Relaxed point defects in TaRu3 (Pm-3m)

Each is one defect in a periodic cell, named by the atoms that it adds and removes. Nearby atoms may have rearranged, and its site needn't be the most stable one. Unless it was free, the lattice is the bulk crystal's, which may come from another functional.

One Ta vacancy (Ru36Ta11), relaxed in r2SCAN:
47
Lattice="3.8717 7.7433 3.8717 3.8717 3.8717 -7.7433 -7.7433 3.8717 3.8717" pbc="T T T"
Ru 1.994 3.872 -5.866
Ru 3.874 5.738 -5.881
Ru 1.936 1.936 -3.872
Ta 0.005 3.872 -3.876
Ru 1.943 5.803 -3.876
Ta 0.039 7.73 -3.884
Ta 3.895 7.743 -3.895
Ru 5.881 9.748 -3.874
Ru -2.026 7.728 -2.026
Ru 1.955 7.743 -1.955
Ru 0.005 1.894 -1.884
Ru -1.936 3.872 -1.936
Ru 1.933 3.878 -1.925
Ru 0.002 5.814 -1.938
Ru 3.872 5.808 -1.936
Ru -0.007 9.66 -1.938
Ru 3.876 9.684 -1.943
Ru 1.925 11.609 -1.933
Ru -1.884 1.894 0.005
Ta -3.876 3.872 0.005
Ta 0.001 3.924 0.001
Ru -1.938 5.814 0.002
Ru 1.938 5.826 0.007
Ta -3.884 7.73 0.039
Ta 0 7.743 0
Ta 3.884 7.757 -0.039
Ru -1.938 9.66 -0.007
Ru 1.938 9.672 -0.002
Ta -0.001 11.562 -0.001
Ru 1.884 13.592 -0.005
Ru -3.872 1.936 1.936
Ru -1.925 3.878 1.933
Ru 1.936 3.872 1.936
Ru -3.876 5.803 1.943
Ru 0.007 5.826 1.938
Ru -0.002 9.672 1.938
Ru -1.933 11.609 1.925
Ru -0.005 13.592 1.884
Ru -5.866 3.872 1.994
Ru -1.955 7.743 1.955
Ru 2.026 7.759 2.026
Ru -5.881 5.738 3.874
Ru -1.936 5.808 3.872
Ta -3.895 7.743 3.895
Ta -0.039 7.757 3.884
Ru -1.943 9.684 3.876
Ru -3.874 9.748 5.881

One Ru vacancy (Ru35Ta12), relaxed in r2SCAN:
47
Lattice="3.8717 7.7433 3.8717 3.8717 3.8717 -7.7433 -7.7433 3.8717 3.8717" pbc="T T T"
Ru 1.925 3.902 -5.807
Ru 1.924 5.801 -3.901
Ta 0 7.743 -3.872
Ta 3.869 7.739 -3.873
Ru 5.808 9.679 -3.872
Ta -0.021 3.872 -3.849
Ru 3.893 9.697 -1.952
Ru -0.004 1.938 -1.915
Ru -1.938 3.87 -1.925
Ru 1.936 3.872 -1.936
Ru -3.874 5.825 -1.935
Ru 0 5.826 -1.944
Ru 1.949 7.742 -1.94
Ru -1.927 7.773 -1.927
Ru 0.02 9.677 -1.94
Ru -1.925 11.584 -1.936
Ru 1.936 11.615 -1.936
Ru -1.946 1.942 0.032
Ta 0.006 3.882 -0.007
Ru -1.936 5.808 0
Ru 1.943 5.805 0.005
Ta -3.878 7.733 0.007
Ta 0.027 7.732 0.01
Ta 3.872 7.743 0
Ru -1.926 9.673 -0.032
Ru 1.952 9.675 0
Ru 5.801 9.682 -0.005
Ta 0.021 11.615 0.015
Ru 1.924 13.555 0.006
Ru -1.944 3.842 1.927
Ru -3.872 5.789 1.944
Ru 0.002 5.79 1.935
Ru -1.933 7.745 1.925
Ru 1.938 7.742 1.941
Ru -3.868 9.677 1.915
Ru 0 9.679 1.936
Ru -1.938 11.616 1.93
Ta -3.851 7.743 3.849
Ta -7.74 3.876 3.873
Ru -5.796 5.814 3.901
Ru -1.924 5.803 3.866
Ta -0.021 7.744 3.857
Ru -1.952 9.683 3.872
Ta -0.027 11.626 3.862
Ru -3.893 9.661 5.824
Ru -0.02 9.682 5.812
Ru -1.949 11.616 5.812
